Relaxed structures from a DFT study of the Al adatom on Al/Au-terminated P21/m AuAl(10-1)

They can include metastable forms and reference structures, such as a clean host or a free molecule. Learned potentials proposed many of the starting structures, and made any amorphous part.

The clean face (9 Al and 10 Au atoms), relaxed in r2SCAN with the first 8 atoms held:
19
Lattice="3.4201 0 0 0 8.79 0 0 0 25" pbc="T T F"
Al 2.565 3.87 6.5
Au 2.565 1.296 6.945
Au 0.855 5.774 6.887
Au 0.855 3.138 8.509
Au 2.565 7.45 8.568
Al 0.855 0.564 8.954
Al 0.855 5.544 9.551
Al 2.565 3.272 10.473
Al 2.565 8.233 11.073
Au 0.855 1.357 11.42
Au 2.565 5.671 11.5
Au 2.565 3.046 13.113
Au 0.855 7.52 13.108
Al 0.855 4.919 13.482
Al 0.855 1.141 14.098
Al 2.565 7.652 15.218
Al 2.565 3.838 15.766
Au 2.565 1.327 15.936
Au 0.855 5.751 15.866

A slab (36 Al and 40 Au atoms), relaxed in r2SCAN with the first 32 atoms held:
76
Lattice="6.8401 -8.79 0 6.8401 8.79 0 0 0 25" pbc="T T F"
Al 5.985 -4.92 6.5
Al 9.405 -4.92 6.5
Al 5.985 3.87 6.5
Al 9.405 3.87 6.5
Au 5.985 -7.494 6.945
Au 4.275 -3.016 6.887
Au 7.695 -3.016 6.887
Au 11.115 -3.016 6.887
Au 2.565 1.296 6.945
Au 5.985 1.296 6.945
Au 9.405 1.296 6.945
Au 7.695 5.774 6.887
Au 7.695 -5.652 8.509
Au 4.275 3.138 8.509
Au 7.695 3.138 8.509
Au 11.115 3.138 8.509
Au 2.565 -1.34 8.568
Au 5.985 -1.34 8.568
Au 9.405 -1.34 8.568
Au 5.985 7.45 8.568
Al 0.855 0.564 8.954
Al 4.275 0.564 8.954
Al 7.695 0.564 8.954
Al 11.115 0.564 8.954
Al 4.275 -3.246 9.551
Al 7.695 -3.246 9.551
Al 11.115 -3.246 9.551
Al 7.695 5.544 9.551
Al 5.985 -5.518 10.473
Al 2.565 3.272 10.473
Al 5.985 3.272 10.473
Al 9.405 3.272 10.473
Al 2.565 -0.56 11.078
Al 5.985 -0.56 11.078
Al 9.405 -0.56 11.078
Al 12.825 -0.56 11.078
Au 7.695 -7.432 11.422
Au 4.275 1.358 11.422
Au 7.695 1.358 11.422
Au 11.115 1.358 11.422
Au 2.565 -3.125 11.503
Au 5.985 -3.125 11.503
Au 9.405 -3.125 11.503
Au 5.985 5.665 11.503
Au 5.985 -5.753 13.126
Au 4.275 -1.283 13.112
Au 7.695 -1.283 13.112
Au 11.115 -1.283 13.112
Au 2.565 3.037 13.126
Au 5.985 3.037 13.126
Au 9.405 3.037 13.126
Au 7.695 7.507 13.112
Al 4.275 -3.881 13.489
Al 7.695 -3.881 13.489
Al 4.275 4.909 13.489
Al 7.695 4.909 13.489
Al 7.695 -7.663 14.101
Al 4.275 1.127 14.101
Al 7.695 1.127 14.101
Al 11.115 1.127 14.101
Al 2.565 -1.15 15.215
Al 5.985 -1.15 15.215
Al 9.405 -1.15 15.215
Al 5.985 7.64 15.215
Al 5.985 -4.967 15.774
Al 9.405 -4.967 15.774
Al 5.985 3.823 15.774
Al 9.405 3.823 15.774
Au 5.985 -7.481 15.94
Au 4.275 -3.055 15.877
Au 7.695 -3.055 15.877
Au 11.115 -3.055 15.877
Au 2.565 1.309 15.94
Au 5.985 1.309 15.94
Au 9.405 1.309 15.94
Au 7.695 5.735 15.877

A slab (37 Al and 40 Au atoms), relaxed in r2SCAN with the first 32 atoms held:
77
Lattice="6.8401 -8.79 0 6.8401 8.79 0 0 0 25" pbc="T T F"
Al 5.985 -4.92 6.5
Al 9.405 -4.92 6.5
Al 5.985 3.87 6.5
Al 9.405 3.87 6.5
Au 5.985 -7.494 6.945
Au 4.275 -3.016 6.887
Au 7.695 -3.016 6.887
Au 11.115 -3.016 6.887
Au 2.565 1.296 6.945
Au 5.985 1.296 6.945
Au 9.405 1.296 6.945
Au 7.695 5.774 6.887
Au 7.695 -5.652 8.509
Au 4.275 3.138 8.509
Au 7.695 3.138 8.509
Au 11.115 3.138 8.509
Au 2.565 -1.34 8.568
Au 5.985 -1.34 8.568
Au 9.405 -1.34 8.568
Au 5.985 7.45 8.568
Al 0.855 0.564 8.954
Al 4.275 0.564 8.954
Al 7.695 0.564 8.954
Al 11.115 0.564 8.954
Al 4.275 -3.246 9.551
Al 7.695 -3.246 9.551
Al 11.115 -3.246 9.551
Al 7.695 5.544 9.551
Al 5.985 -5.518 10.473
Al 2.565 3.272 10.473
Al 5.985 3.272 10.473
Al 9.405 3.272 10.473
Al 5.98 -0.587 11.091
Al 9.41 -0.587 11.091
Al 2.579 -0.525 11.072
Al 12.812 -0.526 11.072
Au 7.695 -7.382 11.426
Au 7.695 1.309 11.399
Au 4.301 1.363 11.434
Au 11.089 1.363 11.433
Au 2.547 -3.097 11.474
Au 5.984 -3.141 11.51
Au 9.406 -3.141 11.51
Au 6.003 5.693 11.475
Au 4.273 -1.294 13.124
Au 7.695 -1.35 13.138
Au 11.117 -1.294 13.124
Au 6.078 2.993 13.117
Au 9.313 2.994 13.115
Au 2.597 3.071 13.15
Au 7.695 7.568 13.05
Au 5.952 -5.719 13.15
Al 4.168 -3.901 13.399
Al 4.383 4.888 13.399
Al 7.695 -3.892 13.539
Al 7.695 4.965 13.468
Al 7.695 -7.589 14.078
Al 7.697 1.035 14.126
Al 4.333 1.115 14.092
Al 11.057 1.114 14.092
Al 2.437 -0.944 15.186
Al 6.113 7.846 15.186
Al 5.975 -1.33 15.265
Al 9.415 -1.329 15.265
Al 5.547 -4.779 15.717
Al 9.842 -4.779 15.716
Au 3.843 -2.973 15.76
Al 6.167 3.689 15.76
Al 9.223 3.689 15.758
Au 4.705 5.818 15.76
Au 5.938 -7.298 15.927
Au 2.612 1.493 15.926
Au 7.695 5.812 15.854
Au 7.695 -3.255 15.991
Au 5.99 1.161 15.966
Au 9.402 1.16 15.968
Al 7.695 -5.75 16.902

A slab (37 Al and 40 Au atoms), relaxed in r2SCAN with the first 32 atoms held:
77
Lattice="6.8401 -8.79 0 6.8401 8.79 0 0 0 25" pbc="T T F"
Al 5.985 -4.92 6.5
Al 9.405 -4.92 6.5
Al 5.985 3.87 6.5
Al 9.405 3.87 6.5
Au 5.985 -7.494 6.945
Au 4.275 -3.016 6.887
Au 7.695 -3.016 6.887
Au 11.115 -3.016 6.887
Au 2.565 1.296 6.945
Au 5.985 1.296 6.945
Au 9.405 1.296 6.945
Au 7.695 5.774 6.887
Au 7.695 -5.652 8.509
Au 4.275 3.138 8.509
Au 7.695 3.138 8.509
Au 11.115 3.138 8.509
Au 2.565 -1.34 8.568
Au 5.985 -1.34 8.568
Au 9.405 -1.34 8.568
Au 5.985 7.45 8.568
Al 0.855 0.564 8.954
Al 4.275 0.564 8.954
Al 7.695 0.564 8.954
Al 11.115 0.564 8.954
Al 4.275 -3.246 9.551
Al 7.695 -3.246 9.551
Al 11.115 -3.246 9.551
Al 7.695 5.544 9.551
Al 5.985 -5.518 10.473
Al 2.565 3.272 10.473
Al 5.985 3.272 10.473
Al 9.405 3.272 10.473
Al 5.972 -0.566 11.093
Al 9.418 -0.566 11.093
Al 12.862 -0.55 11.051
Al 2.529 -0.55 11.051
Au 7.695 -7.414 11.438
Au 7.695 1.329 11.417
Au 4.255 1.366 11.406
Au 11.136 1.365 11.406
Au 2.546 -3.129 11.492
Au 5.992 -3.118 11.516
Au 9.398 -3.118 11.516
Au 6.004 5.661 11.493
Au 4.171 -1.272 13.042
Au 11.22 -1.273 13.042
Au 5.99 -5.704 13.121
Au 5.981 2.992 13.123
Au 9.411 2.991 13.123
Au 2.56 3.085 13.12
Au 7.695 7.52 13.147
Au 7.694 -1.256 13.155
Al 4.242 -3.873 13.495
Al 4.308 4.917 13.495
Al 7.696 4.883 13.468
Al 7.695 -3.845 13.55
Al 7.694 -7.613 14.112
Al 4.24 1.137 14.064
Al 11.154 1.135 14.064
Al 7.694 1.161 14.099
Al 5.68 -1.253 15.133
Al 9.709 -1.255 15.13
Al 2.492 -1.032 15.298
Al 6.059 7.756 15.3
Al 5.951 -4.781 15.795
Al 9.437 -4.781 15.795
Al 6.081 3.708 15.762
Al 9.311 3.705 15.762
Au 7.698 5.741 15.843
Au 5.97 -7.315 15.91
Au 4.001 -3.072 15.892
Au 7.694 -2.845 15.91
Au 2.581 1.476 15.908
Au 4.548 5.718 15.892
Au 5.93 1.216 15.979
Au 9.461 1.214 15.975
Al 7.695 -0.422 16.771

A slab (37 Al and 40 Au atoms), relaxed in r2SCAN with the first 32 atoms held:
77
Lattice="6.8401 -8.79 0 6.8401 8.79 0 0 0 25" pbc="T T F"
Al 5.985 -4.92 6.5
Al 9.405 -4.92 6.5
Al 5.985 3.87 6.5
Al 9.405 3.87 6.5
Au 5.985 -7.494 6.945
Au 4.275 -3.016 6.887
Au 7.695 -3.016 6.887
Au 11.115 -3.016 6.887
Au 2.565 1.296 6.945
Au 5.985 1.296 6.945
Au 9.405 1.296 6.945
Au 7.695 5.774 6.887
Au 7.695 -5.652 8.509
Au 4.275 3.138 8.509
Au 7.695 3.138 8.509
Au 11.115 3.138 8.509
Au 2.565 -1.34 8.568
Au 5.985 -1.34 8.568
Au 9.405 -1.34 8.568
Au 5.985 7.45 8.568
Al 0.855 0.564 8.954
Al 4.275 0.564 8.954
Al 7.695 0.564 8.954
Al 11.115 0.564 8.954
Al 4.275 -3.246 9.551
Al 7.695 -3.246 9.551
Al 11.115 -3.246 9.551
Al 7.695 5.544 9.551
Al 5.985 -5.518 10.473
Al 2.565 3.272 10.473
Al 5.985 3.272 10.473
Al 9.405 3.272 10.473
Al 6.029 -0.582 11.076
Al 9.405 -0.609 11.119
Al 12.782 -0.583 11.077
Al 2.564 -0.506 11.056
Au 7.643 -7.395 11.371
Au 4.327 1.394 11.37
Au 2.565 -3.09 11.451
Au 6.012 -3.144 11.518
Au 7.722 1.318 11.451
Au 11.089 1.317 11.45
Au 5.958 5.646 11.518
Au 9.405 -3.15 11.561
Au 4.287 -1.271 13.021
Au 7.684 7.518 13.023
Au 5.93 -5.728 13.124
Au 2.566 3.05 13.097
Au 9.407 2.998 13.118
Au 6.038 3.061 13.124
Au 7.689 -1.311 13.195
Au 11.121 -1.31 13.196
Al 4.214 -3.85 13.43
Al 7.757 4.937 13.428
Al 7.699 -3.912 13.565
Al 4.271 4.88 13.566
Al 0.887 1.138 13.955
Al 4.244 1.137 13.955
Al 7.6 1.104 14.183
Al 11.209 1.105 14.184
Al 2.566 -0.961 15.094
Al 5.828 -1.009 15.226
Al 6.142 7.781 15.225
Al 9.405 -1.282 15.343
Al 9.405 3.799 15.722
Al 5.469 -4.951 15.763
Au 4.095 -2.875 15.813
Al 6.501 3.84 15.764
Au 7.876 5.915 15.81
Au 6.232 -7.331 15.944
Au 7.393 -2.973 15.871
Au 9.403 1.244 15.905
Au 2.567 1.446 15.864
Au 5.738 1.46 15.945
Au 4.575 5.818 15.872
Al 8.001 -5.362 16.406
Al 3.97 3.429 16.409

A slab (37 Al and 40 Au atoms), relaxed in r2SCAN with the first 32 atoms held:
77
Lattice="6.8401 -8.79 0 6.8401 8.79 0 0 0 25" pbc="T T F"
Al 5.985 -4.92 6.5
Al 9.405 -4.92 6.5
Al 5.985 3.87 6.5
Al 9.405 3.87 6.5
Au 5.985 -7.494 6.945
Au 4.275 -3.016 6.887
Au 7.695 -3.016 6.887
Au 11.115 -3.016 6.887
Au 2.565 1.296 6.945
Au 5.985 1.296 6.945
Au 9.405 1.296 6.945
Au 7.695 5.774 6.887
Au 7.695 -5.652 8.509
Au 4.275 3.138 8.509
Au 7.695 3.138 8.509
Au 11.115 3.138 8.509
Au 2.565 -1.34 8.568
Au 5.985 -1.34 8.568
Au 9.405 -1.34 8.568
Au 5.985 7.45 8.568
Al 0.855 0.564 8.954
Al 4.275 0.564 8.954
Al 7.695 0.564 8.954
Al 11.115 0.564 8.954
Al 4.275 -3.246 9.551
Al 7.695 -3.246 9.551
Al 11.115 -3.246 9.551
Al 7.695 5.544 9.551
Al 5.985 -5.518 10.473
Al 2.565 3.272 10.473
Al 5.985 3.272 10.473
Al 9.405 3.272 10.473
Al 6.106 -0.622 11.09
Al 9.282 -0.622 11.09
Al 2.609 -0.505 11.07
Al 12.78 -0.505 11.071
Au 7.694 -7.396 11.376
Au 4.425 1.319 11.425
Au 10.964 1.318 11.425
Au 2.56 -3.064 11.454
Au 7.694 1.353 11.514
Au 5.99 5.727 11.454
Au 6.051 -3.168 11.555
Au 9.338 -3.168 11.556
Au 4.335 -1.283 13.017
Au 11.053 -1.284 13.018
Au 0.856 -1.09 13.034
Au 5.799 -5.8 13.077
Au 2.748 2.99 13.077
Au 6.029 3.221 13.103
Au 9.359 3.22 13.103
Au 7.693 -1.448 13.426
Al 7.694 5.111 13.45
Al 7.694 -4.145 13.538
Al 4.302 -3.782 13.533
Al 4.246 5.009 13.534
Al 7.693 -7.41 14.021
Al 3.949 0.961 14.095
Al 11.435 0.962 14.095
Al 7.693 1.242 14.168
Al 5.914 -0.787 15.218
Al 9.471 -0.788 15.218
Al 3.078 -1.537 15.347
Al 12.302 -1.539 15.352
Au 5.723 1.756 15.7
Au 9.662 1.755 15.701
Al 5.148 -5.701 15.847
Al 3.397 3.088 15.847
Al 5.87 4.313 15.813
Al 9.513 4.313 15.81
Au 7.691 6.079 15.76
Al 7.69 -2.786 15.936
Au 7.693 -5.308 16.045
Au 5.044 -3.111 16.007
Au 10.336 -3.113 16.009
Au 6.273 -8.045 16.075
Au 2.27 0.746 16.076

A slab (37 Al and 40 Au atoms), relaxed in r2SCAN with the first 32 atoms held:
77
Lattice="6.8401 -8.79 0 6.8401 8.79 0 0 0 25" pbc="T T F"
Al 5.985 -4.92 6.5
Al 9.405 -4.92 6.5
Al 5.985 3.87 6.5
Al 9.405 3.87 6.5
Au 5.985 -7.494 6.945
Au 4.275 -3.016 6.887
Au 7.695 -3.016 6.887
Au 11.115 -3.016 6.887
Au 2.565 1.296 6.945
Au 5.985 1.296 6.945
Au 9.405 1.296 6.945
Au 7.695 5.774 6.887
Au 7.695 -5.652 8.509
Au 4.275 3.138 8.509
Au 7.695 3.138 8.509
Au 11.115 3.138 8.509
Au 2.565 -1.34 8.568
Au 5.985 -1.34 8.568
Au 9.405 -1.34 8.568
Au 5.985 7.45 8.568
Al 0.855 0.564 8.954
Al 4.275 0.564 8.954
Al 7.695 0.564 8.954
Al 11.115 0.564 8.954
Al 4.275 -3.246 9.551
Al 7.695 -3.246 9.551
Al 11.115 -3.246 9.551
Al 7.695 5.544 9.551
Al 5.985 -5.518 10.473
Al 2.565 3.272 10.473
Al 5.985 3.272 10.473
Al 9.405 3.272 10.473
Al 2.565 -0.557 11.058
Al 5.963 -0.554 11.071
Al 9.405 -0.593 11.082
Al 12.848 -0.554 11.071
Au 7.72 -7.413 11.427
Au 7.702 1.331 11.416
Au 11.108 1.33 11.416
Au 4.25 1.377 11.427
Au 2.565 -3.127 11.485
Au 5.985 -3.131 11.499
Au 9.405 -3.137 11.537
Au 5.986 5.659 11.499
Au 5.987 -5.759 13.114
Au 4.251 -1.279 13.083
Au 7.643 -1.292 13.116
Au 11.167 -1.292 13.116
Au 5.983 3.031 13.114
Au 9.405 2.996 13.107
Au 7.719 7.512 13.085
Au 2.565 3.122 13.155
Al 4.256 -3.891 13.458
Al 7.715 4.9 13.458
Al 7.64 -3.846 13.603
Al 4.331 4.943 13.604
Al 7.691 -7.651 14.088
Al 4.279 1.139 14.085
Al 7.677 1.119 14.104
Al 11.132 1.119 14.102
Al 9.405 -1.208 15.086
Al 2.566 -1.08 15.215
Al 5.899 -1.149 15.205
Al 6.069 7.642 15.205
Al 9.405 3.76 15.71
Al 5.822 -5.017 15.764
Al 9.405 -4.849 15.813
Au 4.204 -3.042 15.848
Al 6.15 3.772 15.765
Au 7.766 5.749 15.847
Au 9.406 1.234 15.936
Au 2.567 1.409 15.899
Au 5.994 -7.503 15.951
Au 5.973 1.286 15.951
Au 7.446 -3.064 16.057
Au 4.526 5.725 16.058
Al 9.406 -2.529 17.496

A slab (37 Al and 40 Au atoms), relaxed in r2SCAN with the first 32 atoms held:
77
Lattice="6.8401 -8.79 0 6.8401 8.79 0 0 0 25" pbc="T T F"
Al 5.985 -4.92 6.5
Al 9.405 -4.92 6.5
Al 5.985 3.87 6.5
Al 9.405 3.87 6.5
Au 5.985 -7.494 6.945
Au 4.275 -3.016 6.887
Au 7.695 -3.016 6.887
Au 11.115 -3.016 6.887
Au 2.565 1.296 6.945
Au 5.985 1.296 6.945
Au 9.405 1.296 6.945
Au 7.695 5.774 6.887
Au 7.695 -5.652 8.509
Au 4.275 3.138 8.509
Au 7.695 3.138 8.509
Au 11.115 3.138 8.509
Au 2.565 -1.34 8.568
Au 5.985 -1.34 8.568
Au 9.405 -1.34 8.568
Au 5.985 7.45 8.568
Al 0.855 0.564 8.954
Al 4.275 0.564 8.954
Al 7.695 0.564 8.954
Al 11.115 0.564 8.954
Al 4.275 -3.246 9.551
Al 7.695 -3.246 9.551
Al 11.115 -3.246 9.551
Al 7.695 5.544 9.551
Al 5.985 -5.518 10.473
Al 2.565 3.272 10.473
Al 5.985 3.272 10.473
Al 9.405 3.272 10.473
Al 9.397 -0.587 11.091
Al 12.832 -0.587 11.09
Al 2.55 -0.527 11.072
Al 5.998 -0.526 11.072
Au 7.67 -7.425 11.431
Au 11.114 1.306 11.401
Au 4.273 1.406 11.428
Au 7.718 1.365 11.431
Au 2.583 -3.098 11.475
Au 5.965 -3.097 11.474
Au 9.404 -3.141 11.51
Au 5.984 5.649 11.51
Au 5.889 -5.798 13.116
Au 7.689 -1.297 13.123
Au 11.114 -1.347 13.136
Au 4.274 -1.223 13.052
Au 9.499 2.992 13.116
Au 7.696 7.491 13.123
Au 2.536 3.07 13.151
Au 6.013 3.07 13.15
Al 7.587 -3.906 13.396
Al 7.802 4.885 13.399
Al 4.274 -3.825 13.47
Al 4.275 4.901 13.539
Al 7.636 -7.679 14.083
Al 11.113 1.035 14.134
Al 7.752 1.112 14.085
Al 4.274 1.199 14.085
Al 2.691 -0.947 15.187
Al 5.853 -0.945 15.191
Al 9.395 -1.331 15.262
Al 5.992 7.458 15.262
Al 8.966 -4.78 15.715
Al 6.419 4.011 15.716
Al 5.805 -5.103 15.759
Au 7.263 -2.972 15.757
Al 9.583 3.687 15.76
Au 8.123 5.816 15.761
Au 4.273 -2.982 15.857
Au 2.506 1.49 15.925
Au 6.04 1.491 15.927
Au 5.99 -7.632 15.965
Au 11.112 -3.258 15.99
Au 9.398 1.159 15.967
Al 4.272 3.03 16.898

A slab (37 Al and 40 Au atoms), relaxed in r2SCAN with the first 32 atoms held:
77
Lattice="6.8401 -8.79 0 6.8401 8.79 0 0 0 25" pbc="T T F"
Al 5.985 -4.92 6.5
Al 9.405 -4.92 6.5
Al 5.985 3.87 6.5
Al 9.405 3.87 6.5
Au 5.985 -7.494 6.945
Au 4.275 -3.016 6.887
Au 7.695 -3.016 6.887
Au 11.115 -3.016 6.887
Au 2.565 1.296 6.945
Au 5.985 1.296 6.945
Au 9.405 1.296 6.945
Au 7.695 5.774 6.887
Au 7.695 -5.652 8.509
Au 4.275 3.138 8.509
Au 7.695 3.138 8.509
Au 11.115 3.138 8.509
Au 2.565 -1.34 8.568
Au 5.985 -1.34 8.568
Au 9.405 -1.34 8.568
Au 5.985 7.45 8.568
Al 0.855 0.564 8.954
Al 4.275 0.564 8.954
Al 7.695 0.564 8.954
Al 11.115 0.564 8.954
Al 4.275 -3.246 9.551
Al 7.695 -3.246 9.551
Al 11.115 -3.246 9.551
Al 7.695 5.544 9.551
Al 5.985 -5.518 10.473
Al 2.565 3.272 10.473
Al 5.985 3.272 10.473
Al 9.405 3.272 10.473
Al 5.979 -0.587 11.091
Al 9.412 -0.588 11.091
Al 2.579 -0.526 11.072
Al 12.812 -0.526 11.072
Au 7.696 -7.383 11.428
Au 7.696 1.306 11.4
Au 4.3 1.365 11.432
Au 11.09 1.364 11.432
Au 2.546 -3.097 11.475
Au 5.985 -3.141 11.509
Au 9.405 -3.142 11.511
Au 6.004 5.693 11.474
Au 5.957 -5.72 13.15
Au 4.274 -1.297 13.124
Au 7.695 -1.348 13.137
Au 11.119 -1.298 13.123
Au 6.083 2.992 13.115
Au 9.31 2.992 13.116
Au 7.696 7.57 13.051
Au 2.593 3.071 13.15
Al 4.169 -3.906 13.397
Al 4.383 4.883 13.398
Al 7.694 -3.889 13.541
Al 7.696 4.967 13.469
Al 7.696 -7.589 14.085
Al 7.696 1.034 14.134
Al 4.334 1.113 14.083
Al 11.056 1.111 14.084
Al 2.438 -0.944 15.187
Al 6.114 7.845 15.188
Al 5.977 -1.331 15.265
Al 9.415 -1.331 15.265
Al 5.55 -4.779 15.716
Al 9.842 -4.777 15.716
Au 3.845 -2.974 15.757
Al 6.168 3.688 15.759
Al 9.224 3.688 15.761
Au 4.708 5.816 15.758
Au 5.927 -7.298 15.925
Au 2.625 1.493 15.925
Au 7.697 5.812 15.854
Au 7.696 -3.257 15.993
Au 5.978 1.16 15.966
Au 9.412 1.161 15.966
Al 7.696 -5.762 16.896

A slab (54 Al and 60 Au atoms), relaxed in r2SCAN with the first 48 atoms held:
114
Lattice="10.2602 -8.79 0 10.2602 8.79 0 0 0 25" pbc="T T F"
Al 5.985 -4.92 6.5
Al 9.405 -4.92 6.5
Al 12.825 -4.92 6.5
Al 5.985 3.87 6.5
Al 9.405 3.87 6.5
Al 12.825 3.87 6.5
Au 9.405 -7.494 6.945
Au 4.275 -3.016 6.887
Au 7.695 -3.016 6.887
Au 11.115 -3.016 6.887
Au 14.535 -3.016 6.887
Au 2.565 1.296 6.945
Au 5.985 1.296 6.945
Au 9.405 1.296 6.945
Au 12.825 1.296 6.945
Au 16.245 1.296 6.945
Au 7.695 5.774 6.887
Au 11.115 5.774 6.887
Au 7.695 -5.652 8.509
Au 11.115 -5.652 8.509
Au 4.275 3.138 8.509
Au 7.695 3.138 8.509
Au 11.115 3.138 8.509
Au 14.535 3.138 8.509
Au 2.565 -1.34 8.568
Au 5.985 -1.34 8.568
Au 9.405 -1.34 8.568
Au 12.825 -1.34 8.568
Au 16.245 -1.34 8.568
Au 9.405 7.45 8.568
Al 0.855 0.564 8.954
Al 4.275 0.564 8.954
Al 7.695 0.564 8.954
Al 11.115 0.564 8.954
Al 14.535 0.564 8.954
Al 17.955 0.564 8.954
Al 4.275 -3.246 9.551
Al 7.695 -3.246 9.551
Al 11.115 -3.246 9.551
Al 14.535 -3.246 9.551
Al 7.695 5.544 9.551
Al 11.115 5.544 9.551
Al 9.405 -5.518 10.473
Al 12.825 -5.518 10.473
Al 5.985 3.272 10.473
Al 9.405 3.272 10.473
Al 12.825 3.272 10.473
Al 16.245 3.272 10.473
Al 2.565 -0.552 11.077
Al 5.985 -0.552 11.077
Al 9.405 -0.552 11.077
Al 12.825 -0.552 11.077
Al 16.245 -0.552 11.077
Al 19.665 -0.552 11.077
Au 11.115 -7.431 11.421
Au 4.275 1.359 11.421
Au 7.695 1.359 11.421
Au 11.115 1.359 11.421
Au 14.535 1.359 11.421
Au 17.955 1.359 11.421
Au 5.985 -3.116 11.499
Au 9.405 -3.116 11.499
Au 12.825 -3.116 11.499
Au 16.245 -3.116 11.499
Au 9.405 5.674 11.499
Au 12.825 5.674 11.499
Au 9.405 -5.733 13.106
Au 12.825 -5.733 13.106
Au 4.275 -1.261 13.104
Au 7.695 -1.261 13.104
Au 11.115 -1.261 13.104
Au 14.535 -1.261 13.104
Au 17.955 -1.261 13.104
Au 5.985 3.057 13.106
Au 9.405 3.057 13.106
Au 12.825 3.057 13.106
Au 16.245 3.057 13.106
Au 11.115 7.529 13.104
Al 7.695 -3.862 13.483
Al 11.115 -3.862 13.483
Al 14.535 -3.862 13.483
Al 7.695 4.928 13.483
Al 11.115 4.928 13.483
Al 14.535 4.928 13.483
Al 11.115 -7.64 14.1
Al 4.275 1.15 14.1
Al 7.695 1.15 14.1
Al 11.115 1.15 14.1
Al 14.535 1.15 14.1
Al 17.955 1.15 14.1
Al 2.565 -1.102 15.231
Al 5.985 -1.102 15.231
Al 9.405 -1.102 15.231
Al 12.825 -1.102 15.231
Al 16.245 -1.102 15.231
Al 9.405 7.688 15.231
Al 5.985 -4.918 15.773
Al 9.405 -4.918 15.773
Al 12.825 -4.918 15.773
Al 5.985 3.872 15.773
Al 9.405 3.872 15.773
Al 12.825 3.872 15.773
Au 9.405 -7.423 15.93
Au 4.275 -3.006 15.854
Au 7.695 -3.006 15.854
Au 11.115 -3.006 15.854
Au 14.535 -3.006 15.854
Au 2.565 1.367 15.93
Au 5.985 1.367 15.93
Au 9.405 1.367 15.93
Au 12.825 1.367 15.93
Au 16.245 1.367 15.93
Au 7.695 5.784 15.854
Au 11.115 5.784 15.854
